Relaxed structures: Y2Se2Te

In Y2Se2Te, one Te atom in 7 was replaced by P, Sb or I. All runs used one cell of 35 atoms, in which the atoms and the lattice relaxed.

Y2Se2Te (Immm), relaxed in r2SCAN+D3(BJ)-ATM:
{"group": "Immm", "cell": {"a": 4.226, "b": 5.631, "c": 13.321}, "sites": [["Se", "4j", 0, 0.5, 0.1909], ["Te", "2b", 0, 0.5, 0.5], ["Y", "4i", 0, 0, 0.1656]]}

P substituting for Te in Y2Se2Te (Immm), 1 in 7, spin-polarized, relaxed in r2SCAN:
{"group": "C2/m", "cell": {"a": 17.463, "b": 13.298, "c": 10.165, "beta": 109.76}, "sites": [["P", "2d", 0, 0.5, 0.5], ["Se", "4h", 0, 0.1929, 0.5], ["Se", "8j", 0.0727, 0.3121, 0.2166], ["Se", "8j", 0.1408, 0.1949, 0.9243], ["Se", "8j", 0.2134, 0.3117, 0.6408], ["Te", "4i", 0.0712, 0, 0.2125], ["Te", "4i", 0.1451, 0.5, 0.9292], ["Te", "4i", 0.2107, 0, 0.6445], ["Y", "4g", 0, 0.1686, 0], ["Y", "8j", 0.0688, 0.3417, 0.7071], ["Y", "8j", 0.1425, 0.1659, 0.4285], ["Y", "8j", 0.2158, 0.3329, 0.143]]}

P substituting for Te in Y2Se2Te (Immm), 1 in 7, spin-polarized, relaxed in PBEsol:
{"group": "C2/m", "cell": {"a": 17.315, "b": 13.014, "c": 10.028, "beta": 110.1}, "sites": [["P", "2d", 0, 0.5, 0.5], ["Se", "4h", 0, 0.1887, 0.5], ["Se", "8j", 0.0729, 0.317, 0.2166], ["Se", "8j", 0.1403, 0.1912, 0.923], ["Se", "8j", 0.2134, 0.3166, 0.6404], ["Te", "4i", 0.071, 0, 0.2123], ["Te", "4i", 0.1462, 0.5, 0.9299], ["Te", "4i", 0.2093, 0, 0.6451], ["Y", "4g", 0, 0.1709, 0], ["Y", "8j", 0.0683, 0.3415, 0.7058], ["Y", "8j", 0.1424, 0.1678, 0.4283], ["Y", "8j", 0.2159, 0.3306, 0.1431]]}

P substituting for Te in Y2Se2Te (Immm), 1 in 7, spin-polarized, relaxed in r2SCAN+D3(BJ)-ATM:
{"group": "C2/m", "cell": {"a": 17.42, "b": 13.161, "c": 10.127, "beta": 109.85}, "sites": [["P", "2d", 0, 0.5, 0.5], ["Se", "4h", 0, 0.1906, 0.5], ["Se", "8j", 0.0727, 0.3147, 0.2166], ["Se", "8j", 0.1407, 0.1928, 0.9241], ["Se", "8j", 0.2134, 0.3142, 0.6407], ["Te", "4i", 0.0711, 0, 0.2125], ["Te", "4i", 0.1456, 0.5, 0.9293], ["Te", "4i", 0.2102, 0, 0.6446], ["Y", "4g", 0, 0.1695, 0], ["Y", "8j", 0.0687, 0.3413, 0.7068], ["Y", "8j", 0.1425, 0.1666, 0.4284], ["Y", "8j", 0.2158, 0.3321, 0.1431]]}

P substituting for Te in Y2Se2Te (Immm), 1 in 7, spin-polarized, relaxed in HSE06:
{"group": "C2/m", "cell": {"a": 17.438, "b": 13.318, "c": 10.145, "beta": 109.8}, "sites": [["P", "2d", 0, 0.5, 0.5], ["Se", "4h", 0, 0.1937, 0.5], ["Se", "8j", 0.0727, 0.311, 0.2165], ["Se", "8j", 0.1408, 0.1958, 0.9241], ["Se", "8j", 0.2135, 0.3107, 0.6409], ["Te", "4i", 0.0713, 0, 0.2126], ["Te", "4i", 0.1451, 0.5, 0.9292], ["Te", "4i", 0.2109, 0, 0.6445], ["Y", "4g", 0, 0.1682, 0], ["Y", "8j", 0.0688, 0.3419, 0.7071], ["Y", "8j", 0.1425, 0.1655, 0.4285], ["Y", "8j", 0.2157, 0.3332, 0.1429]]}

Sb substituting for Te in Y2Se2Te (Immm), 1 in 7, spin-polarized, relaxed in r2SCAN:
{"group": "C2/m", "cell": {"a": 17.463, "b": 13.432, "c": 10.207, "beta": 109.49}, "sites": [["Sb", "2d", 0, 0.5, 0.5], ["Se", "4h", 0, 0.1902, 0.5], ["Se", "8j", 0.0715, 0.3073, 0.215], ["Se", "8j", 0.1436, 0.1914, 0.9312], ["Se", "8j", 0.2139, 0.3072, 0.6422], ["Te", "4i", 0.0718, 0, 0.2136], ["Te", "4i", 0.1424, 0.5, 0.9295], ["Te", "4i", 0.2152, 0, 0.6421], ["Y", "4g", 0, 0.1652, 0], ["Y", "8j", 0.072, 0.3324, 0.7157], ["Y", "8j", 0.1426, 0.1647, 0.4287], ["Y", "8j", 0.2142, 0.3353, 0.1425]]}

Sb substituting for Te in Y2Se2Te (Immm), 1 in 7, spin-polarized, relaxed in PBEsol:
{"group": "C2/m", "cell": {"a": 17.321, "b": 13.15, "c": 10.069, "beta": 109.84}, "sites": [["Sb", "2d", 0, 0.5, 0.5], ["Se", "4h", 0, 0.1855, 0.5], ["Se", "8j", 0.0716, 0.3121, 0.2153], ["Se", "8j", 0.1437, 0.1869, 0.9314], ["Se", "8j", 0.2138, 0.3118, 0.6421], ["Te", "4i", 0.0722, 0, 0.2131], ["Te", "4i", 0.1421, 0.5, 0.9292], ["Te", "4i", 0.2153, 0, 0.642], ["Y", "4g", 0, 0.1672, 0], ["Y", "8j", 0.0719, 0.3305, 0.7155], ["Y", "8j", 0.1427, 0.1663, 0.4286], ["Y", "8j", 0.2142, 0.3336, 0.1424]]}

Sb substituting for Te in Y2Se2Te (Immm), 1 in 7, spin-polarized, relaxed in r2SCAN+D3(BJ)-ATM:
{"group": "C2/m", "cell": {"a": 17.419, "b": 13.295, "c": 10.169, "beta": 109.57}, "sites": [["Sb", "2d", 0, 0.5, 0.5], ["Se", "4h", 0, 0.1877, 0.5], ["Se", "8j", 0.0715, 0.3098, 0.2151], ["Se", "8j", 0.1437, 0.1889, 0.9313], ["Se", "8j", 0.2139, 0.3096, 0.6422], ["Te", "4i", 0.0719, 0, 0.2135], ["Te", "4i", 0.1421, 0.5, 0.9295], ["Te", "4i", 0.2153, 0, 0.6421], ["Y", "4g", 0, 0.1659, 0], ["Y", "8j", 0.072, 0.3317, 0.7157], ["Y", "8j", 0.1426, 0.1654, 0.4287], ["Y", "8j", 0.2142, 0.3347, 0.1425]]}

Sb substituting for Te in Y2Se2Te (Immm), 1 in 7, spin-polarized, relaxed in HSE06:
{"group": "C2/m", "cell": {"a": 17.439, "b": 13.445, "c": 10.188, "beta": 109.53}, "sites": [["Sb", "2d", 0, 0.5, 0.5], ["Se", "4h", 0, 0.1909, 0.5], ["Se", "8j", 0.0715, 0.3065, 0.215], ["Se", "8j", 0.1437, 0.1921, 0.9314], ["Se", "8j", 0.214, 0.3063, 0.6423], ["Te", "4i", 0.0718, 0, 0.2136], ["Te", "4i", 0.1422, 0.5, 0.9295], ["Te", "4i", 0.2156, 0, 0.6418], ["Y", "4g", 0, 0.1648, 0], ["Y", "8j", 0.0721, 0.3325, 0.7159], ["Y", "8j", 0.1426, 0.1644, 0.4286], ["Y", "8j", 0.2142, 0.3357, 0.1426]]}

I substituting for Te in Y2Se2Te (Immm), 1 in 7, relaxed in r2SCAN:
{"group": "C2/m", "cell": {"a": 17.522, "b": 13.25, "c": 10.207, "beta": 109.63}, "sites": [["I", "2d", 0, 0.5, 0.5], ["Se", "4h", 0, 0.19, 0.5], ["Se", "8j", 0.0703, 0.3119, 0.2142], ["Se", "8j", 0.1449, 0.1845, 0.9336], ["Se", "8j", 0.214, 0.3117, 0.6436], ["Te", "4i", 0.0709, 0, 0.2154], ["Te", "4i", 0.141, 0.5, 0.9257], ["Te", "4i", 0.2148, 0, 0.6426], ["Y", "4g", 0, 0.1654, 0], ["Y", "8j", 0.075, 0.3244, 0.7241], ["Y", "8j", 0.1428, 0.167, 0.4283], ["Y", "8j", 0.2133, 0.3341, 0.144]]}

I substituting for Te in Y2Se2Te (Immm), 1 in 7, relaxed in PBEsol:
{"group": "C2/m", "cell": {"a": 17.358, "b": 12.96, "c": 10.062, "beta": 109.91}, "sites": [["I", "2d", 0, 0.5, 0.5], ["Se", "4h", 0, 0.1849, 0.5], ["Se", "8j", 0.0702, 0.3168, 0.2141], ["Se", "8j", 0.1448, 0.1798, 0.9335], ["Se", "8j", 0.2141, 0.3165, 0.6439], ["Te", "4i", 0.0712, 0, 0.2154], ["Te", "4i", 0.1414, 0.5, 0.9257], ["Te", "4i", 0.2151, 0, 0.6424], ["Y", "4g", 0, 0.1674, 0], ["Y", "8j", 0.0748, 0.3229, 0.7234], ["Y", "8j", 0.1428, 0.1691, 0.4284], ["Y", "8j", 0.2133, 0.3322, 0.1437]]}

I substituting for Te in Y2Se2Te (Immm), 1 in 7, relaxed in r2SCAN+D3(BJ)-ATM:
{"group": "C2/m", "cell": {"a": 17.469, "b": 13.111, "c": 10.166, "beta": 109.69}, "sites": [["I", "2d", 0, 0.5, 0.5], ["Se", "4h", 0, 0.1876, 0.5], ["Se", "8j", 0.0703, 0.3143, 0.2143], ["Se", "8j", 0.1448, 0.1822, 0.9334], ["Se", "8j", 0.214, 0.3141, 0.6436], ["Te", "4i", 0.0708, 0, 0.2154], ["Te", "4i", 0.1411, 0.5, 0.9258], ["Te", "4i", 0.2148, 0, 0.6426], ["Y", "4g", 0, 0.1662, 0], ["Y", "8j", 0.0749, 0.3239, 0.7238], ["Y", "8j", 0.1428, 0.1677, 0.4284], ["Y", "8j", 0.2133, 0.3333, 0.1439]]}

I substituting for Te in Y2Se2Te (Immm), 1 in 7, relaxed in HSE06:
{"group": "C2/m", "cell": {"a": 17.489, "b": 13.284, "c": 10.18, "beta": 109.74}, "sites": [["I", "2d", 0, 0.5, 0.5], ["Se", "4h", 0, 0.1911, 0.5], ["Se", "8j", 0.0702, 0.3109, 0.2139], ["Se", "8j", 0.1451, 0.1851, 0.9341], ["Se", "8j", 0.2141, 0.3106, 0.6438], ["Te", "4i", 0.0704, 0, 0.2157], ["Te", "4i", 0.1409, 0.5, 0.9254], ["Te", "4i", 0.2151, 0, 0.6424], ["Y", "4g", 0, 0.165, 0], ["Y", "8j", 0.0752, 0.3244, 0.7245], ["Y", "8j", 0.1428, 0.1667, 0.4283], ["Y", "8j", 0.2132, 0.3345, 0.1439]]}
